Relaxed structures from a DFT study of one H2O molecule in hydrogenated amorphous silicon carbonitride (SiCN:H) with 39% H (modelled as Si36N22C28H54)

They can include metastable forms, forms that only their symmetry keeps from distorting, and reference structures, such as a clean host or a free molecule. Many lattices were held, and may come from another functional. Learned potentials proposed many of the starting structures, and made any amorphous part.

A cell of the film with one added H2O (28 C, 56 H, 22 N, 1 O and 36 Si atoms), relaxed in r2SCAN+rVV10:
143
Lattice="11.5693 0.2679 -0.4327 0.2692 11.4984 0.0281 -0.4302 0.0328 11.6362" pbc="T T T"
C 7.868 11.115 0.107
Si 8.811 1.03 0.306
H 8.265 3.443 0.274
C 5.359 6.929 0.304
N 4.953 3.017 0.38
H 0.395 3.497 0.552
H 0.473 5.397 0.559
H 11.407 8.494 0.711
H 3.554 9.772 0.687
C 0.179 2.453 0.764
Si 3.407 3.709 0.932
C 8.009 2.638 0.981
H 11.013 2.745 1.134
Si 3.66 6.821 1.068
H 6.14 6.823 1.065
C 0.721 8.875 1.115
H 4.774 10.851 1.069
C 5.041 0.286 1.227
Si 1.758 1.542 1.177
Si 0.341 10.707 1.184
C 10.162 0.331 1.544
Si 6.266 3.113 1.547
Si 6.969 11.059 1.806
N 1.778 11.452 1.829
H 10.707 1.223 1.884
H 8.573 2.89 1.898
H 6.415 4.546 1.925
C 3.352 5.226 1.949
C 2.895 2.437 2.259
H 4.055 8.943 2.298
H 11.557 6.886 2.406
H 4.269 5.079 2.548
C 3.458 8.041 2.482
Si 4.302 1.275 2.595
Si 1.645 8.46 2.698
N 6.269 9.805 2.836
N 7.78 0.393 2.953
N 5.711 2.239 2.965
H 6.862 9.019 3.106
Si 9.674 11.29 3.215
H 9.625 9.801 3.281
Si 2.11 5.491 3.424
C 0.902 6.904 3.368
Si 2.107 11.343 3.51
H 5.62 6.766 3.657
N 1.448 9.787 3.808
Si 2.075 2.666 3.897
N 1.129 4.118 3.901
C 3.909 11.595 3.925
Si 6.863 1.452 3.988
Si 4.286 7.327 4.038
N 1.025 1.271 4.125
Si 5.329 10.385 4.235
H 7.292 3.628 4.281
H 0.625 7.035 4.424
N 7.715 2.775 4.647
N 3.328 5.917 4.643
H 10.761 5.729 4.685
H 1.165 9.502 4.732
N 10.526 11.735 4.782
Si 11.364 1.59 4.891
N 10.489 3.094 4.911
H 5.431 4.408 4.917
C 5.899 0.386 5.156
Si -0.025 4.222 5.242
H 9.524 8.653 5.248
C 4.723 8.813 5.16
C 3.215 2.774 5.43
Si 4.151 1.066 5.458
Si 4.066 4.531 5.491
H 8.559 5.596 5.528
H 3.83 9.118 5.727
Si 8.945 3.14 5.783
H 5.458 8.474 5.905
H 8.324 9.767 5.922
H 6.499 0.224 6.059
C 9.318 9.331 6.082
H 1.516 10.142 6.223
Si 10.64 10.64 6.221
H 0.777 8.52 6.312
C 8.643 4.888 6.359
N 0.939 4.212 6.684
N 0.729 1.447 6.79
H 1.499 5.058 6.815
C 0.776 9.527 6.755
N 3.806 0.279 6.946
Si 1.902 2.777 6.864
H 7.695 4.916 6.912
H 9.433 5.247 7.029
H 9.281 8.73 6.997
H 4.532 10.866 7.01
N 8.517 2.107 7.171
N 4.119 4.916 7.167
H 7.551 2.439 7.306
H 4.471 5.839 7.439
C 10.621 11.51 7.912
H 5.5 2.819 7.961
H 7.207 10.973 7.953
Si 0.322 0.848 8.345
O 5.208 7.475 8.286
H 2.845 8.65 8.3
Si 8.799 0.934 8.416
Si 4.344 3.691 8.357
Si 1.634 9.522 8.406
Si 3.289 0.775 8.493
C 2.814 2.611 8.474
H 4.367 7.926 8.472
H 11.265 5.018 8.749
H 0.754 6.089 8.703
N 7.746 11.338 8.735
C 2.04 11.269 8.89
H 5.633 7.372 9.149
H 10.868 6.699 9.2
H 9.261 8.631 9.177
H 5.57 1.087 9.322
Si 10.894 10.365 9.439
N 0.183 2.175 9.522
C 0.113 5.71 9.504
H 4.702 4.347 9.632
N 0.604 8.892 9.676
C 4.658 0.69 9.774
H 6.652 9.292 9.887
Si 1.784 2.7 10.044
C 9.396 9.373 9.979
H 5.145 11.13 10.012
H 8.508 2.671 10.081
Si 7.772 10.249 10.125
C 8.988 1.684 10.172
Si 10.79 1.845 10.436
H 3.57 9.475 10.633
Si 1.898 11.274 10.721
H 9.663 8.803 10.875
N 2.002 4.079 11.107
Si 1.05 5.536 11.091
C 0.037 11.299 11.086
H 6.343 0.2 11.238
H 5.06 6.164 11.198
Si 1.359 8.525 11.236
C 2.305 1.384 11.252
C 2.748 9.734 11.311
Si 4.142 1.4 11.433
N 2.002 6.938 11.434
H 5.07 7.934 11.453

A cell of the film with one added H2O (28 C, 56 H, 22 N, 1 O and 36 Si atoms), relaxed in r2SCAN+rVV10:
143
Lattice="11.5693 0.2679 -0.4327 0.2692 11.4984 0.0281 -0.4302 0.0328 11.6362" pbc="T T T"
C 7.863 11.08 0.09
Si 8.806 0.996 0.286
H 8.305 3.421 0.315
C 5.368 6.92 0.314
N 4.95 3.011 0.377
H 0.374 3.484 0.544
H 0.511 5.376 0.637
H 11.414 8.479 0.713
H 3.558 9.761 0.687
C 0.177 2.436 0.758
Si 3.407 3.703 0.934
C 7.997 2.59 0.97
H 10.993 2.711 1.111
Si 3.67 6.814 1.067
H 6.143 6.846 1.083
C 0.727 8.862 1.114
H 4.774 10.847 1.067
C 5.045 0.28 1.226
Si 1.759 1.533 1.175
Si 0.345 10.691 1.178
C 10.16 0.31 1.532
Si 6.271 3.102 1.536
Si 6.972 11.041 1.796
N 1.777 11.445 1.83
H 10.699 1.208 1.866
H 8.542 2.783 1.909
H 6.437 4.532 1.912
C 3.354 5.221 1.955
H 10.793 4.736 2.167
O 9.878 5.061 2.159
C 2.894 2.432 2.26
H 4.063 8.937 2.297
H 4.273 5.07 2.549
H 11.539 6.906 2.474
C 3.464 8.037 2.485
Si 4.304 1.27 2.593
Si 1.65 8.456 2.7
H 9.413 4.466 2.766
N 6.268 9.796 2.835
N 7.784 0.376 2.946
N 5.712 2.236 2.963
H 6.852 8.999 3.093
Si 9.681 11.277 3.209
H 9.637 9.791 3.29
Si 2.114 5.496 3.427
C 0.912 6.91 3.391
Si 2.107 11.34 3.509
H 5.629 6.757 3.658
N 1.451 9.786 3.808
Si 2.076 2.665 3.898
N 1.125 4.121 3.91
C 3.911 11.591 3.927
Si 6.872 1.443 3.971
Si 4.297 7.324 4.033
N 1.027 1.272 4.123
Si 5.336 10.383 4.232
H 7.197 3.608 4.382
H 0.68 7.049 4.458
N 7.74 2.774 4.61
N 3.339 5.915 4.647
H 1.171 9.498 4.732
H 10.801 5.758 4.764
N 10.529 11.741 4.779
Si 11.369 1.592 4.891
N 10.5 3.106 4.914
H 5.444 4.409 4.968
C 5.908 0.386 5.149
H 9.541 8.639 5.247
C 4.742 8.805 5.164
Si -0.01 4.238 5.282
C 3.223 2.774 5.432
Si 4.159 1.064 5.455
Si 4.06 4.532 5.498
H 8.567 5.593 5.502
Si 8.949 3.139 5.777
H 3.863 9.1 5.755
H 5.507 8.468 5.881
H 8.34 9.77 5.894
H 6.511 0.224 6.05
C 9.329 9.328 6.072
H 1.53 10.139 6.221
Si 10.653 10.634 6.216
C 8.625 4.887 6.338
H 0.789 8.519 6.303
N 0.957 4.203 6.713
N 0.737 1.444 6.789
C 0.789 9.523 6.752
N 3.817 0.286 6.947
Si 1.915 2.766 6.873
H 7.664 4.918 6.867
H 1.505 5.051 6.868
H 9.397 5.244 7.029
H 9.278 8.74 6.994
H 4.512 10.857 7.001
N 8.531 2.118 7.175
N 4.079 4.931 7.178
H 7.579 2.476 7.339
H 4.188 5.904 7.446
H 7.177 11.01 7.945
C 10.629 11.502 7.905
H 5.503 2.887 7.966
Si 0.331 0.836 8.343
H 2.882 8.638 8.296
Si 8.808 0.925 8.407
Si 4.326 3.716 8.384
Si 1.664 9.5 8.401
Si 3.298 0.769 8.498
C 2.822 2.605 8.485
N 7.752 11.332 8.719
H 11.19 4.993 8.847
H 0.641 6.078 8.752
C 2.05 11.259 8.887
H 9.278 8.607 9.172
H 5.577 1.097 9.325
H 10.791 6.667 9.313
Si 10.904 10.348 9.43
N 0.187 2.163 9.52
C 0.04 5.691 9.581
H 4.66 4.386 9.656
N 0.617 8.88 9.669
C 4.669 0.69 9.775
H 6.654 9.27 9.826
Si 1.783 2.69 10.049
C 9.402 9.361 9.965
H 5.162 11.13 10.008
H 8.512 2.653 10.082
Si 7.77 10.224 10.097
C 8.992 1.666 10.165
Si 10.794 1.826 10.429
H 3.574 9.454 10.633
Si 1.906 11.26 10.717
H 9.659 8.801 10.87
N 1.997 4.068 11.113
Si 1.042 5.525 11.129
C 0.044 11.283 11.081
H 5.092 6.141 11.229
Si 1.365 8.513 11.232
C 2.308 1.372 11.253
C 2.755 9.722 11.31
H 6.608 11.669 11.257
Si 4.144 1.393 11.432
N 2.004 6.926 11.44
H 5.075 7.904 11.426

A cell of the film with one added H2O (28 C, 56 H, 22 N, 1 O and 36 Si atoms), relaxed in r2SCAN+rVV10:
143
Lattice="11.5693 0.2679 -0.4327 0.2692 11.4984 0.0281 -0.4302 0.0328 11.6362" pbc="T T T"
C 7.87 11.1 0.101
Si 8.811 1.016 0.302
H 8.265 3.432 0.269
C 5.363 6.925 0.318
N 4.957 3.02 0.384
H 0.45 5.394 0.529
H 0.398 3.489 0.553
H 11.408 8.49 0.697
H 3.56 9.77 0.691
C 0.182 2.445 0.765
Si 3.406 3.704 0.936
C 8.01 2.628 0.979
H 11.017 2.736 1.135
Si 3.664 6.815 1.071
H 6.136 6.965 1.092
C 0.723 8.871 1.111
H 4.783 10.849 1.06
C 5.049 0.284 1.224
Si 1.762 1.533 1.177
Si 0.344 10.701 1.181
C 10.165 0.322 1.541
Si 6.27 3.104 1.551
Si 6.973 11.042 1.805
N 1.781 11.443 1.831
H 10.706 1.217 1.881
H 8.578 2.877 1.894
H 6.429 4.542 1.934
C 3.349 5.221 1.955
C 2.898 2.428 2.26
H 11.567 6.866 2.347
H 4.047 8.939 2.303
C 3.45 8.037 2.485
Si 4.305 1.264 2.594
H 4.263 5.069 2.556
Si 1.639 8.454 2.695
N 6.281 9.793 2.837
N 7.786 0.389 2.95
H 9.011 7.078 2.95
N 5.711 2.235 2.969
H 7.595 6.476 3.1
H 6.885 9.001 3.083
Si 9.679 11.278 3.214
C 0.887 6.892 3.349
O 8.125 7.264 3.291
H 9.631 9.791 3.281
Si 2.099 5.482 3.417
Si 2.11 11.332 3.511
H 5.585 6.723 3.644
N 1.445 9.778 3.809
Si 2.076 2.656 3.896
N 1.124 4.106 3.892
C 3.914 11.582 3.926
Si 6.868 1.443 3.984
Si 4.273 7.32 4.033
N 1.031 1.26 4.127
Si 5.345 10.372 4.227
H 7.229 3.619 4.345
H 0.574 7.014 4.395
N 7.712 2.773 4.646
N 3.307 5.918 4.646
H 10.744 5.709 4.663
H 1.143 9.499 4.73
N 10.532 11.723 4.782
Si 11.366 1.576 4.891
N 10.487 3.078 4.9
H 5.424 4.427 4.949
C 5.904 0.378 5.153
Si -0.034 4.207 5.23
H 9.488 8.65 5.248
C 4.754 8.791 5.159
C 3.217 2.772 5.431
Si 4.157 1.059 5.455
Si 4.043 4.535 5.491
H 8.574 5.605 5.551
Si 8.947 3.133 5.78
H 3.891 9.085 5.777
H 5.538 8.443 5.851
H 8.328 9.775 5.952
H 6.507 0.219 6.055
C 9.319 9.327 6.092
H 1.527 10.128 6.219
Si 10.649 10.626 6.223
H 0.788 8.508 6.318
C 8.656 4.878 6.367
N 0.925 4.204 6.674
N 0.729 1.442 6.791
H 1.474 5.055 6.811
C 0.788 9.517 6.758
N 3.811 0.287 6.948
Si 1.896 2.773 6.864
H 7.715 4.904 6.93
H 9.453 5.217 7.039
H 9.292 8.721 7.003
H 4.519 10.865 7.012
N 8.527 2.101 7.17
N 4.065 4.939 7.169
H 7.562 2.435 7.31
H 4.188 5.912 7.432
H 7.2 10.99 7.949
C 10.629 11.502 7.911
H 5.491 2.897 7.958
Si 0.327 0.839 8.346
H 2.884 8.645 8.305
Si 8.808 0.926 8.414
Si 4.314 3.726 8.374
Si 1.665 9.505 8.405
Si 3.292 0.781 8.495
C 2.809 2.617 8.477
H 11.312 5.021 8.704
H 0.811 6.099 8.695
N 7.752 11.336 8.731
C 2.049 11.265 8.89
H 10.901 6.698 9.156
H 9.273 8.619 9.176
H 5.575 1.116 9.318
Si 10.905 10.356 9.435
N 0.184 2.169 9.523
C 0.149 5.711 9.477
H 4.65 4.395 9.646
N 0.619 8.888 9.675
C 4.667 0.708 9.77
H 6.656 9.281 9.854
Si 1.781 2.695 10.048
C 9.403 9.368 9.973
H 5.165 11.147 9.998
H 8.512 2.662 10.079
Si 7.773 10.237 10.113
C 8.992 1.675 10.172
Si 10.793 1.836 10.437
H 3.576 9.464 10.637
Si 1.907 11.267 10.72
H 9.664 8.802 10.873
N 2 4.074 11.112
Si 1.053 5.534 11.082
C 0.044 11.292 11.085
Si 1.367 8.522 11.234
C 2.31 1.38 11.254
H 5.128 6.093 11.309
H 5.03 7.862 11.345
C 2.756 9.729 11.314
H 6.613 11.683 11.264
Si 4.148 1.401 11.433
N 2.001 6.931 11.443

A cell of the film with one added H2O (28 C, 56 H, 22 N, 1 O and 36 Si atoms), relaxed in r2SCAN+rVV10:
143
Lattice="11.5693 0.2679 -0.4327 0.2692 11.4984 0.0281 -0.4302 0.0328 11.6362" pbc="T T T"
C 7.869 11.104 0.097
Si 8.815 1.016 0.296
H 8.275 3.438 0.271
C 5.369 6.927 0.313
N 4.954 3.012 0.372
H 0.394 3.487 0.55
H 0.49 5.385 0.6
H 11.409 8.487 0.706
H 3.557 9.768 0.685
C 0.18 2.442 0.76
Si 3.407 3.703 0.93
C 8.012 2.631 0.975
H 11.015 2.73 1.13
Si 3.668 6.816 1.064
H 6.141 6.944 1.09
C 0.725 8.867 1.11
H 4.78 10.845 1.063
C 5.047 0.281 1.222
Si 1.761 1.533 1.173
Si 0.344 10.697 1.178
C 10.165 0.322 1.537
Si 6.265 3.094 1.534
Si 6.976 11.048 1.799
N 1.781 11.444 1.827
H 10.709 1.214 1.877
H 8.573 2.868 1.898
H 6.404 4.537 1.904
C 3.354 5.221 1.947
C 2.898 2.429 2.255
H 4.055 8.939 2.294
H 11.552 6.894 2.4
H 4.269 5.069 2.549
H 7.731 5.627 2.52
C 3.459 8.037 2.479
Si 4.305 1.267 2.59
Si 1.646 8.454 2.694
H 9.245 5.568 2.767
N 6.28 9.797 2.834
N 7.784 0.393 2.945
O 8.462 6.11 2.938
N 5.713 2.238 2.959
H 6.868 9 3.087
Si 9.678 11.28 3.21
H 9.623 9.794 3.278
Si 2.107 5.486 3.415
C 0.9 6.899 3.364
Si 2.111 11.335 3.507
H 5.618 6.75 3.643
N 1.452 9.78 3.805
Si 2.079 2.66 3.893
N 1.13 4.111 3.895
C 3.915 11.587 3.923
Si 6.87 1.451 3.981
Si 4.291 7.321 4.025
N 1.033 1.264 4.123
Si 5.342 10.38 4.229
H 7.298 3.635 4.287
H 0.623 7.03 4.42
N 7.721 2.777 4.641
N 3.326 5.916 4.637
H 10.762 5.72 4.671
H 1.148 9.5 4.725
N 10.532 11.728 4.777
Si 11.367 1.582 4.886
N 10.493 3.087 4.897
H 5.438 4.416 4.958
C 5.906 0.386 5.15
Si -0.023 4.215 5.239
H 9.514 8.646 5.235
C 4.748 8.799 5.157
C 3.22 2.773 5.428
Si 4.157 1.063 5.453
Si 4.055 4.534 5.488
H 8.58 5.59 5.54
Si 8.952 3.138 5.78
H 3.874 9.094 5.756
H 5.519 8.457 5.866
H 8.333 9.769 5.926
H 6.509 0.227 6.052
C 9.325 9.323 6.075
H 1.527 10.133 6.217
Si 10.65 10.628 6.216
H 0.788 8.512 6.307
C 8.67 4.88 6.37
N 0.935 4.209 6.682
N 0.73 1.445 6.787
H 1.492 5.056 6.814
C 0.788 9.519 6.752
N 3.809 0.286 6.942
Si 1.901 2.774 6.863
H 7.734 4.91 6.942
H 9.476 5.217 7.034
H 9.291 8.719 6.988
H 4.505 10.857 7.001
N 8.526 2.099 7.166
N 4.063 4.937 7.168
H 7.57 2.453 7.319
H 4.192 5.909 7.431
H 7.187 10.998 7.95
C 10.627 11.5 7.906
H 5.494 2.897 7.962
Si 0.326 0.838 8.341
H 2.884 8.645 8.299
Si 8.806 0.924 8.408
Si 4.315 3.725 8.374
Si 1.663 9.502 8.399
Si 3.292 0.776 8.491
C 2.812 2.612 8.475
H 0.693 6.033 8.715
N 7.75 11.334 8.727
H 11.188 5.004 8.832
C 2.047 11.263 8.884
H 10.848 6.705 9.249
H 9.268 8.618 9.174
H 5.572 1.108 9.316
Si 10.903 10.352 9.431
N 0.182 2.167 9.518
C 0.07 5.694 9.547
H 4.646 4.397 9.646
N 0.616 8.884 9.669
C 4.665 0.698 9.767
H 6.653 9.282 9.854
Si 1.779 2.693 10.044
C 9.401 9.366 9.971
H 5.162 11.137 9.994
H 8.513 2.662 10.073
Si 7.772 10.235 10.109
C 8.991 1.674 10.167
Si 10.793 1.833 10.431
H 3.573 9.46 10.631
Si 1.904 11.264 10.714
H 9.66 8.801 10.872
N 1.998 4.071 11.109
Si 1.046 5.529 11.11
C 0.042 11.289 11.081
H 6.344 0.189 11.229
C 2.307 1.376 11.249
Si 1.365 8.517 11.23
H 5.129 6.107 11.287
C 2.754 9.726 11.308
Si 4.143 1.392 11.427
N 2.004 6.929 11.435
H 5.046 7.876 11.359

A cell of the film with one added H2O (28 C, 56 H, 22 N, 1 O and 36 Si atoms), relaxed in r2SCAN+rVV10:
143
Lattice="11.5693 0.2679 -0.4327 0.2692 11.4984 0.0281 -0.4302 0.0328 11.6362" pbc="T T T"
C 7.879 11.097 0.05
H 8.276 3.427 0.217
Si 8.824 1.015 0.251
N 4.967 3.011 0.332
C 5.374 6.925 0.253
H 0.405 3.488 0.501
H 0.488 5.385 0.522
H 3.569 9.764 0.639
C 0.191 2.444 0.713
H 11.421 8.487 0.66
C 8.02 2.622 0.925
Si 3.421 3.704 0.884
Si 3.678 6.814 1.017
H 6.152 6.823 1.016
H 4.788 10.845 1.015
Si 1.772 1.536 1.126
H 11.026 2.735 1.083
C 0.736 8.868 1.063
Si 0.356 10.698 1.132
C 5.056 0.28 1.176
C 10.175 0.319 1.49
Si 6.28 3.105 1.496
H 10.716 1.214 1.828
H 8.588 2.873 1.84
Si 6.981 11.047 1.756
N 1.79 11.447 1.78
H 6.438 4.536 1.877
C 3.367 5.221 1.901
C 2.908 2.432 2.21
H 4.068 8.936 2.248
H 11.57 6.882 2.358
C 3.471 8.035 2.432
Si 4.315 1.269 2.544
H 4.284 5.073 2.499
Si 1.659 8.454 2.646
N 6.279 9.798 2.789
N 7.794 0.383 2.9
N 5.725 2.232 2.915
H 6.868 9.008 3.056
H 9.639 9.793 3.233
Si 9.689 11.281 3.164
C 0.916 6.9 3.319
Si 2.124 5.487 3.373
Si 2.119 11.339 3.46
H 5.633 6.763 3.611
Si 2.089 2.663 3.849
N 1.46 9.783 3.757
Si 6.876 1.441 3.935
N 1.141 4.115 3.852
C 3.921 11.593 3.877
Si 4.298 7.325 3.989
N 1.038 1.268 4.076
H 7.314 3.617 4.215
Si 5.338 10.379 4.188
H 0.641 7.031 4.375
N 7.73 2.765 4.592
H 10.768 5.724 4.642
N 3.342 5.913 4.593
H 1.197 9.493 4.686
N 10.541 11.73 4.732
Si 11.378 1.586 4.842
N 10.502 3.093 4.866
H 5.449 4.411 4.89
C 5.913 0.38 5.106
C 4.729 8.81 5.112
Si -0.01 4.22 5.195
H 9.553 8.646 5.185
Si 4.165 1.065 5.408
C 3.23 2.775 5.383
Si 4.076 4.533 5.447
H 8.523 5.588 5.479
Si 8.957 3.129 5.73
H 3.832 9.111 5.674
H 5.459 8.466 5.861
H 8.352 9.735 5.899
H 6.512 0.216 6.01
C 9.355 9.311 6.032
H 1.544 10.145 6.175
Si 10.67 10.63 6.169
C 8.614 4.878 6.308
H 0.811 8.52 6.255
N 0.951 4.21 6.638
N 0.742 1.444 6.741
C 0.807 9.524 6.705
Si 1.915 2.774 6.817
H 7.65 4.85 6.834
H 1.511 5.055 6.772
N 3.812 0.279 6.893
H 9.35 8.699 6.941
H 4.484 10.84 6.941
H 9.38 5.251 6.998
N 8.533 2.102 7.121
N 4.123 4.929 7.127
H 7.565 2.429 7.258
H 4.521 5.838 7.37
H 7.066 6.802 7.75
O 6.199 7.222 7.847
H 5.514 2.834 7.908
H 7.2 10.99 7.901
C 10.64 11.501 7.859
Si 0.342 0.838 8.295
Si 4.354 3.698 8.316
H 2.901 8.644 8.257
Si 3.305 0.774 8.444
Si 8.82 0.924 8.361
C 2.83 2.611 8.425
Si 1.681 9.501 8.354
H 6.267 7.78 8.638
H 11.252 5.008 8.725
H 0.743 6.071 8.66
N 7.764 11.328 8.677
C 2.06 11.262 8.84
H 9.283 8.627 9.107
H 10.871 6.695 9.174
H 5.586 1.098 9.273
Si 10.92 10.354 9.382
N 0.199 2.166 9.473
C 0.109 5.7 9.47
H 4.711 4.344 9.595
N 0.628 8.884 9.621
C 4.677 0.693 9.723
H 6.669 9.28 9.813
C 9.414 9.362 9.917
Si 1.799 2.694 9.996
H 8.522 2.656 10.028
H 5.166 11.132 9.955
C 9.004 1.67 10.12
Si 7.793 10.243 10.065
Si 10.807 1.834 10.385
H 3.583 9.458 10.584
Si 1.918 11.265 10.67
H 9.679 8.785 10.809
Si 1.061 5.529 11.049
C 0.054 11.289 11.034
N 2.013 4.072 11.06
H 5.082 6.167 11.143
C 2.321 1.377 11.204
Si 1.376 8.517 11.183
H 6.622 11.682 11.212
C 2.765 9.726 11.262
Si 4.156 1.395 11.383
N 2.012 6.929 11.39
H 5.083 7.926 11.395

A cell of the film with one added H2O (28 C, 56 H, 22 N, 1 O and 36 Si atoms), relaxed in r2SCAN+rVV10:
143
Lattice="11.5693 0.2679 -0.4327 0.2692 11.4984 0.0281 -0.4302 0.0328 11.6362" pbc="T T T"
Si 4.553 1.374 -0.148
C 7.845 11.11 0.157
H 8.24 3.442 0.324
Si 8.787 1.026 0.357
N 4.932 3.026 0.439
C 5.338 6.931 0.364
H 0.371 3.496 0.609
H 0.441 5.396 0.613
H 3.534 9.777 0.746
C 0.157 2.452 0.82
H 11.381 8.5 0.76
C 7.986 2.638 1.034
Si 3.383 3.711 0.99
Si 3.642 6.822 1.123
H 6.118 6.966 1.132
H 4.758 10.855 1.117
Si 1.736 1.541 1.232
H 10.991 2.742 1.19
C 0.698 8.878 1.167
Si 0.319 10.708 1.237
C 5.024 0.29 1.28
C 10.14 0.331 1.596
Si 6.246 3.112 1.605
H 10.682 1.224 1.937
H 8.554 2.888 1.949
Si 6.95 11.05 1.859
N 1.756 11.452 1.886
H 6.402 4.549 1.989
C 3.326 5.228 2.008
C 2.874 2.436 2.315
H 11.54 6.881 2.414
H 4.026 8.946 2.356
C 3.429 8.044 2.538
Si 4.281 1.272 2.649
H 4.241 5.077 2.609
Si 1.617 8.462 2.75
N 6.26 9.801 2.894
N 7.762 0.398 3.005
N 5.686 2.243 3.023
H 7.633 6.406 3.087
H 6.868 9.013 3.141
H 9.095 6.88 3.215
O 8.184 7.199 3.167
H 9.605 9.799 3.333
Si 9.654 11.284 3.268
C 0.866 6.901 3.409
Si 2.077 5.49 3.471
Si 2.087 11.339 3.565
H 5.571 6.738 3.703
N 1.1 4.114 3.948
N 1.424 9.785 3.864
Si 6.844 1.451 4.038
Si 2.053 2.664 3.951
C 3.891 11.59 3.98
Si 4.253 7.328 4.087
N 1.008 1.268 4.183
Si 5.322 10.38 4.283
H 7.187 3.626 4.418
H 0.564 7.027 4.458
N 7.687 2.783 4.7
H 10.718 5.714 4.715
N 3.288 5.925 4.699
H 1.123 9.506 4.785
N 10.507 11.73 4.838
Si 11.342 1.582 4.945
N 10.462 3.084 4.954
H 5.403 4.434 5.015
C 5.881 0.386 5.209
C 4.726 8.801 5.215
Si -0.057 4.211 5.284
H 9.444 8.685 5.28
Si 4.132 1.066 5.51
C 3.192 2.78 5.486
Si 4.018 4.544 5.548
H 8.55 5.612 5.626
Si 8.924 3.136 5.835
H 3.858 9.097 5.824
H 5.503 8.455 5.915
H 6.484 0.227 6.11
C 9.294 9.334 6.149
H 8.298 9.78 6.052
H 1.5 10.138 6.276
Si 10.624 10.634 6.279
C 8.641 4.878 6.435
H 0.763 8.518 6.37
N 0.899 4.213 6.729
N 0.703 1.45 6.846
C 0.762 9.525 6.813
Si 1.871 2.781 6.92
H 1.452 5.063 6.862
N 3.782 0.293 7.001
H 7.706 4.904 7.01
H 9.298 8.701 7.043
H 9.449 5.208 7.1
H 4.48 10.867 7.063
N 8.498 2.098 7.219
N 4.033 4.948 7.226
H 7.528 2.421 7.346
H 4.149 5.921 7.491
H 5.465 2.908 8.012
H 7.167 11.001 8.009
C 10.604 11.508 7.967
Si 0.302 0.846 8.402
Si 4.287 3.734 8.431
H 2.86 8.655 8.359
Si 8.782 0.93 8.47
C 2.783 2.623 8.532
Si 1.639 9.512 8.46
Si 3.267 0.787 8.55
H 11.248 5.019 8.803
H 0.737 6.093 8.761
N 7.726 11.342 8.788
C 2.024 11.272 8.945
H 9.245 8.629 9.229
H 10.847 6.699 9.252
H 5.549 1.124 9.373
Si 10.879 10.361 9.492
N 0.157 2.177 9.577
C 0.093 5.712 9.559
H 4.622 4.403 9.704
N 0.593 8.894 9.729
C 4.642 0.714 9.825
H 6.629 9.289 9.913
C 9.377 9.374 10.029
Si 1.755 2.701 10.104
H 8.487 2.67 10.132
H 5.14 11.154 10.052
C 8.967 1.683 10.226
Si 7.748 10.243 10.17
Si 10.768 1.843 10.491
H 3.549 9.47 10.692
Si 1.881 11.274 10.775
H 9.635 8.805 10.928
Si 1.025 5.539 11.149
C 0.018 11.299 11.14
N 1.975 4.08 11.167
H 6.32 0.197 11.29
C 2.285 1.387 11.309
Si 1.341 8.527 11.29
H 5.096 6.099 11.352
H 5.004 7.869 11.392
C 2.73 9.736 11.369
N 1.976 6.938 11.497
